Relaxed point defects in Al3CdSiP5 (P21)

Each is one defect in a periodic cell, named by the atoms that it adds and removes. Nearby atoms may have rearranged, and its site needn't be the most stable one. Unless it was free, the lattice is the bulk crystal's, which may come from another functional.

One Cd vacancy (Al24Cd7P40Si8, charge -2), relaxed in r2SCAN:
79
Lattice="7.8279 -6.39 -0.0015 7.8279 6.39 -0.0015 -1.9615 0 16.6531" pbc="T T T"
P 8.005 -4.061 1.102
Al 7.8 0.082 1.149
P 11.568 2.328 1.089
Al 11.834 -0.058 1.188
Al 3.949 0.083 1.157
P 3.899 2.44 1.193
P 7.852 2.438 1.201
Al 7.742 6.333 1.183
P 1.969 -0.962 1.962
P 9.778 -0.962 1.96
Si 9.841 -3.235 2.115
Si 9.744 3.154 2.115
Cd 5.868 -3.186 2.196
P 13.703 -0.845 2.387
P 5.875 -0.651 2.366
P 9.789 -3.814 4.327
Cd 1.933 0.015 4.329
Cd 9.783 0.014 4.328
P 5.843 2.305 4.345
P 9.776 2.575 4.327
Si 13.695 -0.013 4.448
Si 5.866 0.078 4.515
P 5.85 -4.132 4.576
Al 7.723 3.173 5.417
Al 3.921 -3.19 5.536
Al 7.801 -3.185 5.477
P 4.047 -0.807 5.534
P 11.884 -0.824 5.532
Al 3.997 3.168 5.482
P 7.677 -0.803 5.555
P 7.668 5.569 5.553
P 7.854 -3.988 7.711
Al 3.949 0.02 7.735
Al 11.778 0.008 7.729
P 7.845 2.409 7.681
Al -0.045 0.007 7.766
Al 7.784 0.02 7.77
P 3.896 2.409 7.787
P 11.719 2.402 7.808
Al 5.912 -3.182 8.836
P 1.975 -0.789 8.82
P 9.803 -0.788 8.819
Al 5.912 3.201 8.824
Al 9.754 -3.182 8.864
P 5.842 -0.791 8.914
Al 9.735 3.207 8.859
P 5.843 5.596 8.916
P 6.015 -4.006 11.07
Al 1.937 -0.001 11.078
Al 5.903 0.001 11.137
Al 9.764 -0.002 11.077
Al 13.731 -0.001 11.137
P 1.826 2.388 11.091
P 6.012 2.386 11.066
P 9.647 2.386 11.085
Si 7.831 -3.196 12.137
P 0.02 -0.93 12.091
P 7.847 -0.93 12.088
Si 7.824 3.193 12.135
Cd 3.922 -3.177 12.295
P 3.909 -0.621 12.302
P 11.737 -0.619 12.301
Cd 3.927 3.212 12.311
P 7.837 -3.822 14.308
P 7.803 2.569 14.306
Cd -0.001 0.015 14.486
Si 3.906 -0.015 14.503
Cd 7.835 0.016 14.483
Si 11.733 -0.024 14.506
P 3.912 -4.148 14.656
P 3.914 2.241 14.662
Al 5.894 -3.21 15.561
Al 9.771 -3.232 15.628
P 2.132 -0.83 15.6
P 5.691 -0.826 15.587
P 9.959 -0.845 15.588
Al 5.878 3.161 15.637
Al 9.753 3.18 15.552
P 5.691 5.551 15.578

One Cd vacancy (Al24Cd7P40Si8, charge -1, atomic moments summing to 0.5 μB), relaxed in r2SCAN:
79
Lattice="7.8279 -6.39 -0.0015 7.8279 6.39 -0.0015 -1.9615 0 16.6531" pbc="T T T"
P 8.02 -4.073 1.086
Al 7.816 0.063 1.137
P 11.571 2.322 1.081
Al 11.84 -0.06 1.186
Al 3.941 0.04 1.155
P 3.856 2.404 1.23
P 7.88 2.419 1.225
Al 7.742 6.321 1.176
P 1.963 -0.97 1.97
P 9.785 -0.961 1.968
Si 9.767 3.156 2.131
Cd 5.876 -3.203 2.188
Si 9.811 -3.221 2.15
P 5.883 -0.664 2.344
P 13.705 -0.859 2.386
P 9.761 -3.821 4.34
Cd 1.931 0.011 4.329
Cd 9.783 0.014 4.33
P 9.8 2.57 4.33
Si 13.694 -0.014 4.443
P 5.835 2.274 4.394
Si 5.862 0.014 4.497
P 5.848 -4.136 4.568
Al 7.777 3.212 5.395
Al 7.781 -3.185 5.495
P 4.039 -0.809 5.534
P 11.884 -0.808 5.534
Al 3.936 3.205 5.476
Al 3.934 -3.194 5.551
P 7.68 -0.8 5.555
P 7.667 5.586 5.554
P 7.846 -3.986 7.72
Al 3.95 0.016 7.742
Al 11.777 0.012 7.741
P 7.825 2.409 7.653
Al -0.047 0.011 7.779
Al 7.776 0.019 7.778
P 3.905 2.408 7.766
P 11.722 2.405 7.818
P 1.974 -0.787 8.818
P 9.799 -0.786 8.816
Al 5.909 3.21 8.825
Al 9.728 3.212 8.846
Al 5.913 -3.18 8.859
Al 9.755 -3.178 8.857
P 5.839 -0.79 8.92
P 5.841 5.6 8.919
P 6.023 -4.007 11.091
Al 1.939 -0.001 11.081
Al 5.904 0.001 11.145
Al 9.764 0 11.078
Al 13.731 0.001 11.144
P 1.839 2.387 11.085
P 6.009 2.385 11.063
P 9.64 2.388 11.071
Si 7.848 -3.195 12.144
P 0.021 -0.932 12.088
P 7.852 -0.931 12.088
Si 7.819 3.194 12.134
Cd 3.917 -3.177 12.286
P 3.91 -0.622 12.306
P 11.736 -0.619 12.303
Cd 3.93 3.214 12.314
P 7.855 -3.824 14.323
P 7.804 2.566 14.311
Cd -0.002 0.014 14.474
Si 3.908 -0.014 14.503
Cd 7.841 0.016 14.473
Si 11.736 -0.023 14.503
P 3.916 -4.147 14.65
P 3.922 2.242 14.672
Al 5.9 -3.207 15.547
Al 9.757 3.18 15.542
Al 9.798 -3.218 15.639
P 2.129 -0.83 15.593
P 5.697 -0.827 15.579
P 9.961 -0.84 15.591
Al 5.878 3.167 15.643
P 5.695 5.551 15.576

One Cd vacancy (Al24Cd7P40Si8, charge +1, atomic moments summing to 0.5 μB), loosely relaxed in r2SCAN:
79
Lattice="7.8279 -6.39 -0.0015 7.8279 6.39 -0.0015 -1.9615 0 16.6531" pbc="T T T"
P 8.199 2.286 1.02
P 8.295 -4.094 1.077
P 11.576 2.311 1.072
Al 7.873 -0.096 1.15
Al 11.866 -0.069 1.196
Al -0.001 -0.046 1.165
Al 4.039 -0.006 1.282
P 4.249 2.35 1.867
P 9.869 -1.013 2.025
P 2.007 -0.943 2.024
Cd 6.034 -3.357 2.16
Si 9.865 3.212 2.218
Si 9.953 -3.252 2.379
P 5.957 -0.809 2.35
P 13.769 -0.798 2.365
P 5.467 2.259 4.038
P 9.704 2.551 4.348
Cd 1.854 0.024 4.39
Si 5.74 -0.032 4.438
Cd 9.722 0 4.37
P 9.611 -3.812 4.503
Si 13.646 -0.009 4.456
P 5.748 -4.139 4.559
Al 7.614 3.23 5.256
P 3.962 -0.831 5.534
P 11.832 -0.81 5.535
P 7.574 -0.733 5.549
Al 3.807 3.216 5.537
Al 3.848 -3.207 5.58
Al 7.616 -3.132 5.561
P 7.589 5.575 5.556
P 7.715 2.418 7.544
P 7.775 -3.986 7.747
Al 3.905 0.009 7.746
Al 11.729 0.016 7.746
Al -0.109 0.008 7.793
Al 7.708 0.037 7.785
P 3.875 2.399 7.778
P 11.679 2.401 7.83
Al 9.709 -3.169 8.839
P 1.923 -0.786 8.801
P 9.746 -0.779 8.796
Al 5.869 3.219 8.824
Al 9.654 3.22 8.772
Al 5.863 -3.175 8.896
P 5.788 -0.789 8.928
P 13.615 -0.787 8.926
P 9.632 2.401 11.015
P 6.024 -4.001 11.132
Al 1.927 0.002 11.064
Al 5.885 0 11.146
Al 9.751 0.014 11.055
Al 13.72 0.012 11.143
P 1.845 2.392 11.066
P 6.013 2.384 11.059
Si 7.875 -3.181 12.131
P 0.014 -0.923 12.074
P 7.847 -0.925 12.069
Si 7.834 3.207 12.093
Cd 3.9 -3.178 12.28
P 3.893 -0.62 12.313
P 11.726 -0.593 12.307
Cd 3.932 3.245 12.263
P 7.917 -3.824 14.333
P 7.893 2.58 14.274
Cd 0.045 0.014 14.441
Cd 7.863 0.033 14.428
Si 3.925 -0.029 14.503
Si 11.774 0.021 14.494
P 3.971 -4.105 14.69
P 4.002 2.234 14.65
Al 9.928 -3.106 15.423
Al 5.961 3.237 15.497
Al 5.988 -3.192 15.561
P 5.742 -0.821 15.561
P 9.988 -0.782 15.591
Al 9.803 3.244 15.552
P 5.736 5.593 15.565
P 2.147 -0.75 15.659

One Cd vacancy (Al24Cd7P40Si8, charge +2), loosely relaxed in r2SCAN:
79
Lattice="7.8279 -6.39 -0.0015 7.8279 6.39 -0.0015 -1.9615 0 16.6531" pbc="T T T"
P 7.957 -4.088 1.118
Al -0.037 -0.066 1.105
P 11.513 2.264 1.103
Al 11.723 -0.15 1.163
Al 7.798 -0.051 1.154
Al 3.77 0.297 1.216
P 7.923 2.464 1.299
P 9.784 -1.17 1.936
Si 9.955 -3.55 2.05
P 1.933 -0.93 2.046
Cd 5.811 -3.12 2.174
P 5.94 3.126 2.222
P 5.769 -0.524 2.297
Si 9.844 3.215 2.26
P 13.747 -0.945 2.397
P 9.828 -3.856 4.311
Cd 9.801 -0.064 4.269
Cd 1.971 0.01 4.437
P 5.958 2.388 4.38
P 9.851 2.526 4.382
P 5.885 -4.211 4.497
Si 5.898 0.019 4.466
Si 13.737 -0.094 4.578
Al 7.816 -3.226 5.457
P 4.104 -0.812 5.536
P 7.697 -0.807 5.52
Al 3.936 3.216 5.503
Al 7.892 3.216 5.535
Al 4.014 -3.225 5.575
P 11.873 -0.814 5.556
P 7.729 5.564 5.627
P 7.854 -3.976 7.702
P 7.833 2.376 7.72
Al -0.035 0.032 7.846
Al 3.966 0.005 7.76
Al 7.786 -0.01 7.786
Al 11.779 0.023 7.777
P 3.93 2.395 7.752
P 11.727 2.407 7.825
Al 5.914 -3.176 8.846
Al 9.768 -3.182 8.846
P 1.988 -0.789 8.83
P 9.806 -0.798 8.814
P 5.847 -0.794 8.928
Al 5.905 3.21 8.852
Al 9.736 3.215 8.88
P 5.841 5.594 8.926
P 5.979 -4.006 11.071
Al 1.923 0.002 11.084
Al 9.738 0.006 11.066
Al 13.709 0.005 11.139
P 1.823 2.391 11.089
P 5.981 2.383 11.097
P 9.614 2.386 11.105
Al 5.876 0 11.154
Si 7.802 -3.187 12.081
P -0.001 -0.93 12.073
P 7.828 -0.93 12.078
Si 7.793 3.205 12.141
Cd 3.892 -3.161 12.277
P 3.874 -0.611 12.332
P 11.71 -0.605 12.304
Cd 3.911 3.232 12.307
P 7.755 -3.846 14.27
P 7.789 2.594 14.35
Cd -0.007 -0.008 14.424
Cd 7.78 0.05 14.423
Si 3.849 -0.029 14.519
Si 11.712 0.043 14.469
P 3.869 -4.09 14.671
P 3.902 2.228 14.747
Al 9.765 -3.05 15.108
P 5.662 5.585 15.544
Al 5.855 -3.193 15.573
P 5.671 -0.802 15.583
P 9.926 -0.785 15.553
Al 5.855 3.236 15.589
Al 9.719 3.243 15.592
P 2.067 -0.731 15.693
